Relaxed structures from a DFT study of interstitial H in amorphous In-Ga-Zn oxide (In:Ga:Zn = 5:1:6)

They can include metastable forms and reference structures, such as a clean host or a free molecule. Learned potentials proposed many of the starting structures, and made any amorphous part.

A periodic cell (Ga6HIn30O90Zn36, charge -1), relaxed in r2SCAN:
163
Lattice="12.7773 0 0 0 12.7773 0 0 0 12.7773" pbc="T T T"
In 1.913 4.675 0.021
O 11.71 8.435 0.048
Zn 5.102 8.674 0.044
O 12.523 4.043 0.121
O 7.582 0.171 0.249
Zn 4.243 12.014 0.327
In 1.058 8.582 0.52
In 8.334 5.167 0.644
Zn 8.942 11.618 0.551
O 9.1 9.771 0.725
O 4.305 4.09 0.788
O 7.877 7.12 0.814
Zn 5.1 2.343 1.065
O 2.587 12.575 1.3
Zn 11.699 0.079 1.398
O 10.212 1.659 1.406
O 10.517 5.479 1.51
O 6.891 2.323 1.62
O 12.623 10.988 1.578
In 2.041 1.886 1.742
In 11.349 3.349 1.723
In 10.925 9.744 1.691
O 5.556 8.784 1.915
O 5.395 11.971 1.99
Zn 6.865 0.437 2.084
O 1.99 4.222 2.112
O 0.029 1.638 2.178
O 10.075 11.888 2.214
O 1.977 8.994 2.291
In 6.476 6.949 2.403
Ga 3.784 4.752 2.465
O 4.463 6.414 2.5
O 7.468 5.005 2.561
O 3.907 1.853 2.725
Zn 3.728 8.282 2.677
O 12.565 7.212 2.796
Zn 5.978 10.335 3.009
Zn 1.155 10.685 2.974
Zn 7.373 3.151 3.235
Ga 11.249 6.038 3.162
Zn 9.668 1.135 3.281
In 3.708 12.362 3.282
O 11.863 4.255 3.58
O 10.303 9.327 3.639
O 7.952 0.243 3.698
O 4.125 10.303 3.761
Zn 9.03 11.201 3.759
O 9.252 3.103 3.917
Zn 1.053 4.238 3.86
O 1.633 12.334 4.043
Zn 0.243 0.991 4.054
O 3.88 4.217 4.209
O 7.479 10.061 4.183
Zn 8.398 5.3 4.33
O 7.257 7.098 4.308
Zn 8.793 8.287 4.294
O 9.985 6.438 4.405
In 0.96 7.748 4.45
O 1.38 2.481 4.603
Ga 4.467 2.455 4.582
O 3.134 7.614 4.576
O 11.195 1.071 4.743
O 0.619 9.894 4.732
O 4.851 0.54 4.82
O 6.313 2.789 4.823
O 1.36 5.679 5.132
In 10.763 3.164 5.321
In 11.358 9.702 5.468
In 7.02 0.824 5.55
In 3.837 9.304 5.559
In 3.462 5.73 5.671
O 9.646 10.996 5.718
O 12.154 7.848 5.966
H 8.833 0.661 6.08
In 1.31 11.499 6.083
Zn 10.765 6.521 6.232
Ga 1.996 2.289 6.311
O 8.118 5.046 6.281
In 7.587 10.223 6.346
O 3.812 2.525 6.388
In 6.901 6.975 6.422
O 8.599 8.326 6.389
O 3.253 11.028 6.438
O 5.421 5.528 6.457
Zn 4.344 12.567 6.513
Zn 6.599 3.795 6.609
O 11.392 4.656 6.581
In 10.475 12.731 6.638
O 5.57 8.71 6.676
O 6.384 11.885 6.729
Zn 0.473 5.253 6.786
O 1.531 0.633 6.942
O 12.095 11.274 6.864
O 2.533 8.269 7.179
O 7.099 2.005 7.331
O 10.543 2.088 7.292
O 1 3.392 7.404
O 3.051 5.25 7.686
Zn 8.867 5.278 8.072
O 10.241 6.699 8.119
Zn 4.612 2.29 8.309
O 4.33 0.361 8.373
In 12.106 2.705 8.447
Zn 4.832 5.333 8.401
In 4.268 8.492 8.4
O 8.025 10.116 8.442
O 0.663 6.15 8.531
Ga 1.303 7.905 8.528
In 8.684 1.844 8.644
O 7.487 6.733 8.635
In 8.942 8.249 8.636
Zn 5.772 11.828 8.607
Zn 12.568 10.478 8.679
O 9.712 0.014 8.766
O 1.593 11.069 8.803
O 5.741 3.741 8.858
In 2.124 0.343 8.976
In 1.985 4.314 9.212
O 12.452 8.546 9.244
O 8.885 3.847 9.324
O 4.662 10.305 9.29
Zn 11.732 6.554 9.361
O 0.141 1.076 9.547
O 2.915 2.363 9.507
O 4.833 6.876 9.554
O 2.535 8.374 9.877
O 0.044 3.856 10.022
O 11.242 10.841 10.019
In 8.99 11.124 9.976
Zn 7.039 3.777 10.293
O 6.823 11.876 10.34
Zn 6.594 6.863 10.404
In 11.367 0.056 10.523
In 2.785 10.455 10.514
O 9.412 8.955 10.608
O 7.573 1.866 10.7
Zn 10.247 4.131 10.764
Zn 5.918 10.183 10.786
O 10.73 2.15 10.861
O 10.818 5.965 10.942
Zn 3.221 6.909 10.872
O 2.893 5.003 10.987
Zn 11.401 9.136 10.991
O 2.571 12.556 11.049
Zn 3.321 1.614 11.273
O 6.615 8.545 11.423
Ga 6.57 0.521 11.503
In 0.074 2.368 11.539
O 6.753 5.213 11.576
O 9.623 12.375 11.619
O 1.323 10.122 11.976
O 4.41 10.397 12.087
O 4.95 1.052 12.247
O 12.51 0.386 12.345
In 9.118 1.672 12.341
Zn 8.372 8.499 12.303
O 9.295 3.739 12.446
Zn 5.016 5.421 12.375
O 2.021 2.497 12.478
O 4.105 7.08 12.547
In 11.781 6.196 12.737
O 1.051 6.597 12.656
Zn 1.253 11.933 12.675

A periodic cell (Ga6HIn30O90Zn36, charge -1), relaxed in HSE06:
163
Lattice="12.7773 0 0 0 12.7773 0 0 0 12.7773" pbc="T T T"
In 1.908 4.67 0.024
Zn 5.109 8.663 0.049
O 12.534 4.036 0.108
O 11.715 8.435 0.05
O 7.604 0.208 0.251
Zn 4.256 12.008 0.333
In 1.055 8.582 0.508
Zn 8.952 11.633 0.539
In 8.378 5.175 0.679
O 9.116 9.783 0.702
O 4.301 4.082 0.799
O 7.856 7.103 0.806
Zn 5.092 2.333 1.065
O 2.597 12.572 1.304
Zn 11.7 0.078 1.405
O 10.213 1.708 1.417
O 10.543 5.481 1.491
O 12.609 10.984 1.588
In 2.05 1.872 1.73
O 6.858 2.315 1.672
In 11.41 3.344 1.719
In 10.92 9.758 1.681
O 5.545 8.76 1.929
O 5.4 11.966 1.998
Zn 6.87 0.432 2.097
O 1.986 4.214 2.106
O 0.048 1.635 2.17
O 2.003 9.013 2.239
O 10.071 11.906 2.196
In 6.472 6.935 2.409
Ga 3.774 4.737 2.472
O 4.47 6.389 2.518
O 7.486 5.008 2.564
O 3.885 1.846 2.736
Zn 3.713 8.25 2.68
O 12.583 7.198 2.833
Zn 5.962 10.315 3.019
Zn 1.167 10.667 2.96
Ga 11.256 6.034 3.156
Zn 9.657 1.187 3.292
Zn 7.354 3.166 3.262
In 3.716 12.36 3.283
O 11.861 4.25 3.562
O 10.312 9.343 3.622
O 7.962 0.263 3.718
O 4.123 10.313 3.785
Zn 9.04 11.225 3.755
Zn 1.056 4.241 3.866
Zn 0.246 1.001 4.049
O 9.225 3.132 3.986
O 1.635 12.333 4.033
O 3.853 4.207 4.216
O 7.489 10.083 4.181
Zn 8.41 5.309 4.347
O 7.255 7.108 4.297
Zn 8.788 8.307 4.29
O 9.983 6.46 4.377
In 0.939 7.734 4.493
Ga 4.453 2.447 4.591
O 1.352 2.487 4.628
O 3.1 7.618 4.585
O 11.194 1.089 4.74
O 0.627 9.889 4.724
O 4.847 0.535 4.818
O 6.289 2.79 4.849
O 1.353 5.674 5.152
In 10.773 3.163 5.334
In 11.373 9.722 5.439
In 7.019 0.833 5.555
In 3.817 9.297 5.561
In 3.441 5.724 5.674
O 9.671 10.999 5.708
O 12.133 7.879 5.967
H 8.847 0.643 6.094
In 1.306 11.513 6.051
Zn 10.749 6.546 6.216
Ga 1.977 2.276 6.321
O 8.08 5.083 6.293
In 7.619 10.255 6.33
O 3.788 2.498 6.383
O 5.389 5.57 6.441
In 6.875 6.997 6.403
O 8.561 8.344 6.383
O 3.225 11.016 6.433
O 11.377 4.69 6.529
Zn 4.347 12.537 6.504
Zn 6.598 3.798 6.634
In 10.484 12.732 6.635
O 5.531 8.707 6.674
O 6.392 11.886 6.723
Zn 0.459 5.229 6.804
O 12.108 11.282 6.847
O 1.519 0.621 6.958
O 2.531 8.256 7.202
O 7.156 1.998 7.317
O 10.584 2.087 7.296
O 0.976 3.37 7.412
O 3.035 5.193 7.678
Zn 8.85 5.306 8.074
O 10.22 6.732 8.109
Zn 4.575 2.292 8.296
O 4.332 0.352 8.363
Zn 4.82 5.335 8.377
In 4.259 8.499 8.4
O 8.064 10.149 8.416
In 12.14 2.627 8.472
O 0.662 6.146 8.541
In 8.713 1.847 8.634
O 7.474 6.762 8.629
Ga 1.312 7.894 8.555
In 8.915 8.267 8.623
Zn 5.774 11.824 8.61
Zn 12.578 10.484 8.675
O 9.737 0.03 8.764
O 5.755 3.736 8.791
O 1.605 11.058 8.837
In 2.141 0.314 8.978
In 1.971 4.298 9.215
O 12.464 8.55 9.25
O 8.9 3.846 9.301
Zn 11.716 6.579 9.336
O 4.662 10.296 9.296
O 2.909 2.347 9.506
O 4.82 6.874 9.529
O 0.157 1.034 9.577
O 2.542 8.366 9.896
O 0.052 3.808 10.016
O 11.249 10.853 10.018
In 9.01 11.138 9.958
Zn 7.042 3.772 10.261
O 6.833 11.874 10.347
Zn 6.573 6.864 10.399
In 2.788 10.441 10.527
In 11.373 0.05 10.551
O 9.404 8.969 10.584
O 7.588 1.866 10.686
Zn 10.239 4.132 10.76
Zn 5.911 10.193 10.795
O 10.748 2.145 10.888
O 10.849 5.957 10.937
Zn 3.246 6.889 10.871
O 2.848 4.996 10.986
Zn 11.388 9.14 10.983
O 2.586 12.543 11.05
Zn 3.32 1.597 11.276
O 6.614 8.55 11.419
Ga 6.595 0.529 11.5
In 0.084 2.357 11.547
O 6.734 5.207 11.536
O 9.616 12.384 11.603
O 1.329 10.119 11.981
O 4.41 10.388 12.092
O 4.968 1.047 12.238
In 9.134 1.686 12.339
Zn 8.363 8.505 12.304
O 12.514 0.386 12.355
O 9.24 3.749 12.414
Zn 5.039 5.403 12.399
O 2.022 2.49 12.483
O 4.128 7.06 12.544
In 11.793 6.2 12.723
O 1.048 6.59 12.698
Zn 1.265 11.931 12.67

A periodic cell (Ga6In30O90Zn36), relaxed in r2SCAN:
162
Lattice="12.7773 0 0 0 12.7773 0 0 0 12.7773" pbc="T T T"
O 12.519 4.039 0.15
In 1.923 4.675 0.058
O 11.711 8.434 0.091
Zn 5.117 8.666 0.069
O 7.606 0.216 0.283
Zn 4.266 12.023 0.362
In 1.061 8.579 0.553
Zn 8.941 11.623 0.577
In 8.364 5.149 0.694
O 4.303 4.097 0.847
O 7.837 7.088 0.801
O 9.099 9.773 0.776
Zn 5.097 2.351 1.125
O 2.599 12.582 1.333
Zn 11.693 0.083 1.425
O 10.232 1.683 1.39
O 10.512 5.481 1.53
O 12.592 11.009 1.615
O 6.871 2.329 1.729
In 10.928 9.735 1.737
In 2.027 1.893 1.787
In 11.367 3.358 1.773
O 5.555 8.794 1.944
O 5.421 11.983 2.031
Zn 6.884 0.448 2.133
O 1.972 4.227 2.149
O 0.016 1.636 2.224
O 10.037 11.948 2.249
O 1.969 9.016 2.322
In 6.455 6.948 2.414
Ga 3.763 4.771 2.516
O 7.477 5.014 2.604
O 4.447 6.429 2.563
Zn 3.723 8.31 2.72
O 3.884 1.861 2.778
O 12.512 7.286 2.81
Zn 5.982 10.334 3.046
Zn 1.143 10.703 2.993
Ga 11.24 6.061 3.179
Zn 9.687 1.135 3.262
Zn 7.376 3.176 3.328
In 3.704 12.358 3.3
O 11.86 4.29 3.616
O 10.274 9.427 3.709
O 7.974 0.279 3.803
O 4.131 10.312 3.802
Zn 9.033 11.24 3.809
O 9.277 3.065 3.909
Zn 1.059 4.26 3.91
Zn 0.209 0.981 4.09
O 1.629 12.35 4.07
O 7.476 10.112 4.242
O 3.802 4.232 4.265
Zn 8.38 5.38 4.345
O 7.253 7.154 4.313
Zn 8.774 8.343 4.315
O 9.978 6.49 4.413
In 0.934 7.782 4.465
Ga 4.413 2.479 4.616
O 3.099 7.656 4.603
O 1.303 2.49 4.651
O 0.588 9.925 4.748
O 4.825 0.537 4.847
O 11.154 1.041 4.806
O 6.257 2.816 4.895
O 1.327 5.716 5.176
In 10.742 3.176 5.35
In 6.917 0.808 5.517
In 11.334 9.739 5.521
In 3.854 9.31 5.605
In 3.43 5.785 5.722
O 9.598 11.19 5.793
O 12.14 7.885 5.991
In 1.315 11.497 6.09
Zn 10.754 6.561 6.242
Ga 1.927 2.273 6.345
O 8.125 5.086 6.279
O 3.747 2.445 6.404
O 5.401 5.638 6.434
In 6.915 7.017 6.434
O 8.635 8.38 6.408
In 7.567 10.252 6.405
O 3.248 11.03 6.485
O 11.332 4.674 6.614
Zn 4.31 12.588 6.553
Zn 6.737 3.728 6.66
O 5.617 8.784 6.712
In 10.628 12.744 6.731
Zn 0.421 5.244 6.807
O 6.399 11.944 6.786
O 12.124 11.217 6.926
O 1.454 0.621 6.999
O 7.669 1.944 7.071
O 2.612 8.206 7.229
O 10.61 2.037 7.304
O 0.968 3.401 7.44
O 3.11 5.118 7.712
Zn 8.916 5.299 8.056
O 10.266 6.734 8.143
Zn 4.48 2.347 8.308
Zn 4.912 5.301 8.348
O 4.332 0.387 8.408
In 4.336 8.483 8.448
In 12.13 2.67 8.516
O 0.699 6.141 8.548
O 8.004 10.113 8.494
O 5.898 3.642 8.599
O 7.503 6.735 8.639
Ga 1.364 7.889 8.58
In 8.946 8.257 8.671
Zn 12.617 10.437 8.745
Zn 5.764 11.85 8.661
In 8.823 1.836 8.766
O 9.767 12.74 8.764
O 1.628 11.048 8.864
In 2.136 0.32 9.021
O 8.913 3.876 9.319
In 1.973 4.338 9.25
O 12.513 8.523 9.305
O 4.686 10.31 9.329
Zn 11.761 6.574 9.379
O 4.857 6.81 9.548
O 0.173 1.059 9.616
O 2.908 2.373 9.553
O 2.594 8.363 9.926
In 9.006 11.11 10.007
O 0.041 3.858 10.071
O 11.265 10.813 10.06
Zn 7.056 3.779 10.221
Zn 6.609 6.852 10.422
O 6.837 11.89 10.381
In 11.406 0.018 10.574
O 9.419 8.957 10.646
In 2.816 10.441 10.57
O 7.577 1.869 10.683
O 10.7 2.137 10.777
Zn 10.259 4.165 10.771
Zn 5.948 10.192 10.824
Zn 3.275 6.882 10.899
O 2.91 4.985 11.027
O 10.841 5.988 10.959
Zn 11.406 9.119 11.038
O 2.594 12.555 11.095
Zn 3.323 1.614 11.323
O 6.625 8.536 11.434
Ga 6.58 0.538 11.536
O 6.724 5.164 11.52
In 0.076 2.371 11.579
O 9.632 12.375 11.637
O 1.335 10.129 12.021
O 4.438 10.401 12.128
O 4.966 1.072 12.288
In 9.14 1.679 12.338
Zn 8.374 8.499 12.339
O 12.516 0.4 12.384
O 9.286 3.746 12.426
Zn 5.032 5.379 12.391
O 2.021 2.496 12.522
O 4.151 7.055 12.575
O 1.059 6.593 12.7
Zn 1.274 11.944 12.703
In 11.79 6.196 12.761

A periodic cell (Ga6HIn30O90Zn36, charge +1), relaxed in r2SCAN:
163
Lattice="12.7773 0 0 0 12.7773 0 0 0 12.7773" pbc="T T T"
In 1.973 4.647 0.024
O 11.79 8.375 0
O 12.558 4.042 0.103
Zn 5.171 8.652 0.09
O 7.647 0.159 0.3
Zn 4.295 11.995 0.363
In 1.125 8.556 0.524
In 8.382 5.182 0.637
Zn 9.062 11.588 0.608
O 4.331 4.072 0.825
O 7.827 7.107 0.814
O 9.268 9.73 0.789
Zn 5.129 2.327 1.122
O 2.612 12.541 1.322
Zn 11.69 0.031 1.44
O 10.23 1.74 1.404
O 10.522 5.541 1.429
O 12.572 10.938 1.649
In 2.036 1.84 1.7
In 11.384 3.394 1.701
O 6.881 2.281 1.764
In 11.068 9.459 1.8
O 5.571 8.749 1.983
O 5.441 11.96 2.032
Zn 6.932 0.396 2.143
O 1.997 4.178 2.118
O 0.038 1.634 2.204
O 10.027 12.054 2.287
In 6.477 6.897 2.442
O 1.955 8.924 2.367
Ga 3.781 4.723 2.498
O 7.523 4.974 2.563
O 4.473 6.372 2.609
Zn 3.749 8.27 2.726
O 3.85 1.845 2.779
O 12.322 7.548 2.751
Zn 1.171 10.703 2.979
Ga 11.203 6.144 3.078
Zn 5.979 10.315 3.063
Zn 9.702 1.149 3.275
Zn 7.459 3.134 3.33
In 3.734 12.36 3.291
O 11.91 4.419 3.471
O 10.241 9.459 3.739
O 7.986 0.294 3.835
O 4.108 10.313 3.785
Zn 9.061 11.23 3.788
Zn 1.094 4.285 3.85
Zn 0.22 0.913 4.028
O 9.351 3.126 4.05
O 1.668 12.384 4.071
O 7.483 10.094 4.244
O 3.726 4.185 4.261
Zn 8.472 5.32 4.275
Zn 8.759 8.334 4.34
O 9.982 6.514 4.38
O 7.282 7.042 4.364
In 0.947 7.819 4.391
Ga 4.421 2.45 4.593
O 3.137 7.65 4.612
O 0.625 9.952 4.742
O 4.868 0.539 4.831
O 11.172 0.954 4.766
O 0.778 2.627 4.867
O 6.245 2.845 4.882
O 1.34 5.756 5.104
In 11.148 3.106 5.22
In 6.946 0.84 5.533
In 11.357 9.752 5.505
In 3.788 9.35 5.598
In 3.466 5.78 5.68
O 9.6 11.202 5.804
O 12.166 7.89 5.935
In 1.31 11.524 6.097
H 8.764 3.893 6.167
Zn 10.825 6.529 6.186
O 3.649 2.407 6.341
O 8.295 4.739 6.275
Ga 1.825 2.292 6.35
O 5.503 5.572 6.43
In 6.811 7.154 6.433
O 8.576 8.388 6.407
In 7.621 10.331 6.399
O 11.413 4.677 6.525
O 3.244 11.08 6.488
Zn 4.335 12.612 6.54
Zn 6.529 3.719 6.688
O 5.54 8.825 6.709
In 10.648 12.757 6.724
Zn 0.485 5.274 6.775
O 6.411 11.98 6.804
O 12.126 11.21 6.918
O 1.374 0.642 7.013
O 7.62 2.001 7.101
O 2.572 8.275 7.224
O 10.655 2.049 7.268
O 0.998 3.45 7.509
O 3.131 5.167 7.666
Zn 8.896 5.337 8.14
O 10.256 6.73 8.069
Zn 4.424 2.352 8.294
O 4.318 0.403 8.396
Zn 4.901 5.348 8.381
In 4.283 8.537 8.45
In 12.132 2.684 8.528
O 0.719 6.155 8.532
O 8.008 10.119 8.485
O 5.823 3.655 8.632
O 7.492 6.733 8.563
Ga 1.346 7.916 8.573
In 8.958 8.271 8.641
Zn 12.616 10.446 8.735
Zn 5.764 11.881 8.673
In 8.832 1.832 8.755
O 9.769 12.746 8.751
O 1.627 11.053 8.87
In 2.126 0.323 9.015
In 1.986 4.37 9.244
O 8.889 3.864 9.319
Zn 11.754 6.569 9.314
O 12.483 8.524 9.268
O 4.686 10.34 9.342
O 4.873 6.874 9.536
O 0.179 1.068 9.635
O 2.892 2.384 9.552
O 2.575 8.371 9.932
O 11.264 10.817 10.048
In 9.009 11.116 10.002
O 0.049 3.876 10.079
Zn 7.039 3.741 10.233
Zn 6.621 6.875 10.409
O 6.85 11.881 10.379
In 11.412 0.013 10.58
O 9.418 8.948 10.621
In 2.833 10.456 10.574
O 7.583 1.855 10.698
O 10.706 2.129 10.772
Zn 10.265 4.135 10.757
Zn 5.962 10.183 10.821
O 10.823 5.97 10.881
Zn 3.296 6.917 10.915
O 2.968 5.004 10.998
Zn 11.399 9.118 11.012
O 2.606 12.559 11.088
Zn 3.374 1.6 11.292
O 6.667 8.54 11.442
O 6.738 5.181 11.485
Ga 6.614 0.507 11.564
In 0.097 2.356 11.553
O 9.647 12.368 11.638
O 1.38 10.131 12.04
O 4.463 10.373 12.137
O 4.988 1.049 12.297
O 12.521 0.391 12.404
In 9.149 1.667 12.356
O 9.288 3.741 12.409
Zn 5.048 5.372 12.371
Zn 8.41 8.527 12.365
O 2.051 2.484 12.472
In 11.839 6.173 12.644
O 4.178 7.051 12.593
O 1.116 6.559 12.721
Zn 1.284 11.948 12.68

A periodic cell (Ga6HIn30O90Zn36, charge +1), relaxed in HSE06:
163
Lattice="12.7773 0 0 0 12.7773 0 0 0 12.7773" pbc="T T T"
In 1.976 4.64 0.025
O 12.578 4.035 0.097
Zn 5.169 8.644 0.089
O 7.669 0.193 0.296
Zn 4.322 11.996 0.371
In 1.137 8.547 0.512
Zn 9.087 11.597 0.601
In 8.462 5.177 0.734
O 4.317 4.068 0.827
O 7.835 7.077 0.829
O 9.297 9.733 0.786
Zn 5.14 2.333 1.109
O 2.631 12.545 1.327
O 10.215 1.844 1.415
O 10.558 5.516 1.42
Zn 11.714 12.773 1.45
In 2.057 1.831 1.694
In 11.506 3.364 1.729
O 12.545 10.905 1.683
O 6.86 2.282 1.808
In 11.079 9.411 1.8
O 5.564 8.733 1.99
O 5.449 11.961 2.045
Zn 6.942 0.398 2.147
O 1.991 4.17 2.115
O 0.066 1.615 2.202
O 10.017 12.13 2.275
In 6.474 6.89 2.443
O 1.952 8.903 2.351
Ga 3.772 4.713 2.499
O 7.538 4.979 2.602
O 4.484 6.351 2.605
Zn 3.739 8.239 2.724
O 3.84 1.843 2.79
O 12.308 7.539 2.769
Zn 1.179 10.677 2.975
Ga 11.205 6.124 3.085
Zn 5.969 10.302 3.072
Zn 9.697 1.194 3.278
In 3.742 12.36 3.292
Zn 7.459 3.136 3.361
O 11.919 4.41 3.484
O 10.25 9.484 3.731
O 7.989 0.309 3.849
O 4.101 10.321 3.793
Zn 9.084 11.259 3.779
Zn 1.114 4.282 3.872
Zn 0.232 0.924 4.042
O 9.332 3.12 4.122
O 1.669 12.375 4.065
O 7.498 10.124 4.243
O 3.708 4.187 4.263
Zn 8.45 5.364 4.312
Zn 8.75 8.367 4.341
O 9.976 6.53 4.361
O 7.266 7.075 4.358
In 0.932 7.81 4.404
Ga 4.405 2.447 4.597
O 3.116 7.644 4.616
O 0.64 9.943 4.745
O 4.856 0.533 4.837
O 11.186 0.972 4.782
O 0.798 2.623 4.873
O 6.22 2.84 4.895
O 1.338 5.763 5.114
In 11.13 3.106 5.247
In 6.927 0.839 5.524
In 11.376 9.771 5.483
In 3.761 9.343 5.586
In 3.456 5.777 5.684
O 9.634 11.218 5.8
O 12.146 7.91 5.918
H 8.737 3.899 6.124
In 1.311 11.532 6.076
Zn 10.815 6.546 6.178
O 3.639 2.4 6.337
O 8.275 4.739 6.275
Ga 1.823 2.282 6.36
O 5.484 5.606 6.415
In 6.774 7.194 6.422
O 8.54 8.407 6.401
In 7.668 10.369 6.386
O 11.409 4.699 6.493
O 3.222 11.061 6.483
Zn 4.336 12.576 6.539
Zn 6.522 3.717 6.686
O 5.486 8.822 6.704
In 10.671 12.763 6.729
Zn 0.481 5.261 6.785
O 6.42 11.975 6.797
O 12.142 11.217 6.904
O 1.379 0.631 7.022
O 7.629 1.982 7.075
O 2.54 8.282 7.231
O 10.689 2.044 7.281
O 0.985 3.434 7.51
O 3.119 5.144 7.658
Zn 8.875 5.345 8.131
O 10.232 6.748 8.065
Zn 4.417 2.341 8.285
O 4.318 0.389 8.388
Zn 4.896 5.345 8.363
In 4.245 8.555 8.434
In 12.16 2.639 8.544
O 0.711 6.151 8.539
O 7.479 6.755 8.538
O 8.06 10.147 8.459
O 5.82 3.648 8.604
Ga 1.335 7.907 8.587
In 8.935 8.279 8.631
In 8.811 1.826 8.725
Zn 12.622 10.456 8.739
Zn 5.764 11.87 8.676
O 9.781 12.769 8.748
O 1.634 11.054 8.904
In 2.134 0.309 9.019
In 1.981 4.356 9.238
O 8.909 3.846 9.285
Zn 11.736 6.576 9.297
O 12.476 8.528 9.265
O 4.685 10.327 9.349
O 2.889 2.368 9.547
O 4.847 6.894 9.49
O 0.177 1.038 9.654
O 2.56 8.373 9.938
In 9.031 11.128 9.987
O 0.07 3.835 10.071
O 11.272 10.836 10.055
Zn 7.059 3.733 10.237
Zn 6.586 6.886 10.386
O 6.862 11.869 10.381
In 11.412 0.018 10.617
O 9.41 8.957 10.602
In 2.84 10.448 10.583
O 7.598 1.835 10.655
Zn 10.231 4.132 10.764
Zn 5.959 10.182 10.829
O 10.742 2.137 10.869
O 10.858 5.946 10.887
Zn 3.311 6.907 10.893
O 2.926 5.003 10.992
Zn 11.382 9.117 11.003
O 2.622 12.553 11.085
Zn 3.381 1.594 11.291
O 6.651 5.195 11.398
O 6.672 8.54 11.448
Ga 6.644 0.508 11.551
In 0.106 2.347 11.56
O 9.639 12.373 11.627
O 1.414 10.13 12.066
O 4.468 10.375 12.14
O 5.014 1.048 12.283
O 9.093 3.76 12.31
O 12.536 0.38 12.42
In 9.159 1.692 12.372
Zn 5.034 5.365 12.366
Zn 8.406 8.524 12.378
O 2.053 2.475 12.479
In 11.861 6.166 12.638
O 4.167 7.052 12.582
Zn 1.324 11.963 12.656
O 1.117 6.546 12.767
O 11.806 8.361 12.771

A periodic cell (Ga6HIn30O90Zn36, charge +1), relaxed in r2SCAN:
163
Lattice="12.7773 0 0 0 12.7773 0 0 0 12.7773" pbc="T T T"
In 1.975 4.622 0.05
Zn 5.174 8.637 0.081
O 12.534 4.008 0.205
O 7.658 0.185 0.273
Zn 4.26 11.997 0.339
In 1.081 8.514 0.586
Zn 9.07 11.599 0.608
In 8.379 5.17 0.674
O 4.353 4.076 0.831
O 7.764 7.085 0.766
O 9.258 9.733 0.777
Zn 5.101 2.317 1.093
O 10.272 1.744 1.33
Zn 11.695 0.043 1.442
O 10.448 5.568 1.379
O 2.588 12.524 1.361
O 12.589 10.934 1.629
In 2.007 1.82 1.765
O 6.832 2.284 1.77
In 11.064 9.465 1.788
In 11.348 3.388 1.873
O 5.543 8.78 1.977
O 5.411 11.963 2.007
Zn 6.906 0.393 2.101
O 2.058 4.153 2.141
O 0.016 1.64 2.304
O 10.059 12.056 2.276
In 6.433 6.919 2.406
O 1.93 8.932 2.415
Ga 3.838 4.715 2.51
O 7.486 5.006 2.592
O 4.438 6.398 2.624
O 12.286 7.649 2.698
Zn 3.738 8.303 2.745
O 3.844 1.831 2.804
Ga 11.163 6.228 3.006
Zn 1.142 10.752 3.006
Zn 5.962 10.338 3.06
Zn 9.741 1.115 3.251
Zn 7.488 3.146 3.287
In 3.719 12.366 3.298
O 12.003 4.62 3.372
O 7.992 0.253 3.743
O 10.234 9.509 3.727
O 9.399 3.07 3.778
Zn 1.086 4.484 3.755
O 4.088 10.336 3.801
Zn 9.055 11.235 3.784
Zn 0.045 0.93 4.127
O 1.6 12.479 4.107
O 3.839 4.19 4.283
Zn 8.381 5.437 4.312
O 9.933 6.592 4.302
O 7.227 7.137 4.329
Zn 8.743 8.388 4.308
O 7.45 10.128 4.259
In 0.934 7.868 4.37
Ga 4.481 2.431 4.582
O 3.128 7.683 4.624
O 4.92 0.516 4.814
O 0.611 9.994 4.762
O 11.06 1.008 4.892
O 0.893 2.702 4.895
O 6.326 2.787 4.925
O 1.355 5.789 5.139
H 0.084 3.072 5.301
In 7.011 0.778 5.472
In 11.333 9.771 5.521
In 3.761 9.384 5.622
In 3.46 5.812 5.687
In 10.008 3.106 5.78
O 9.574 11.165 5.813
O 12.14 7.886 5.882
Zn 10.81 6.491 6.095
In 1.266 11.584 6.108
O 8.394 4.674 6.162
O 3.729 2.355 6.335
O 11.367 4.613 6.354
O 5.511 5.654 6.378
In 6.824 7.223 6.412
O 8.595 8.407 6.389
In 7.617 10.34 6.418
Ga 1.936 2.298 6.453
Zn 6.596 3.937 6.489
O 3.208 11.132 6.48
Zn 4.37 12.615 6.536
In 10.509 0.008 6.742
O 8.491 1.603 6.684
Zn 0.388 5.247 6.745
O 5.539 8.88 6.716
O 6.436 12.027 6.84
O 12.094 11.246 6.933
O 1.381 0.685 7.086
O 2.593 8.255 7.223
O 10.801 2.041 7.52
O 1.039 3.488 7.5
O 3.235 5.091 7.667
Zn 8.877 5.312 7.987
O 10.266 6.7 8.01
Zn 4.5 2.344 8.292
Zn 5.015 5.307 8.348
O 4.352 0.391 8.406
O 5.995 3.575 8.407
O 0.737 6.128 8.491
O 7.491 6.72 8.52
In 4.297 8.514 8.456
O 8.017 10.093 8.498
Ga 1.349 7.899 8.555
In 8.979 8.239 8.62
In 12.32 2.632 8.655
Zn 12.603 10.447 8.717
Zn 5.769 11.847 8.696
In 8.948 1.794 8.793
O 9.815 12.681 8.821
O 1.627 11.031 8.906
In 2.196 0.276 9.061
O 8.896 3.85 9.22
O 12.483 8.505 9.223
In 2.071 4.4 9.258
Zn 11.755 6.554 9.259
O 4.675 10.321 9.349
O 2.969 2.39 9.54
O 4.87 6.83 9.504
O 0.28 1.022 9.765
O 2.571 8.341 9.925
In 9.033 11.066 10.03
O 11.301 10.779 10.093
Zn 7.102 3.731 10.176
O 0.22 3.854 10.178
Zn 6.622 6.876 10.381
O 6.865 11.852 10.388
O 7.587 1.816 10.597
O 9.437 8.902 10.609
In 2.824 10.411 10.606
In 11.449 12.758 10.601
Zn 10.201 4.136 10.717
O 10.733 2.146 10.759
O 10.866 5.918 10.834
Zn 5.956 10.175 10.831
Zn 3.302 6.922 10.932
O 3.04 4.987 11.049
Zn 11.425 9.07 11.007
O 2.657 12.522 11.141
Zn 3.358 1.604 11.309
O 6.664 5.156 11.36
O 6.673 8.531 11.417
Ga 6.621 0.504 11.536
O 9.671 12.364 11.645
In 0.079 2.35 11.667
O 1.392 10.074 12.083
O 4.46 10.355 12.141
O 5 1.05 12.275
In 9.164 1.667 12.331
O 9.095 3.74 12.281
Zn 4.995 5.312 12.269
O 12.538 0.369 12.445
Zn 8.411 8.511 12.355
O 2.064 2.463 12.533
In 11.837 6.109 12.625
O 4.201 7.034 12.592
O 1.112 6.524 12.743
Zn 1.263 11.882 12.734
O 11.774 8.327 12.762
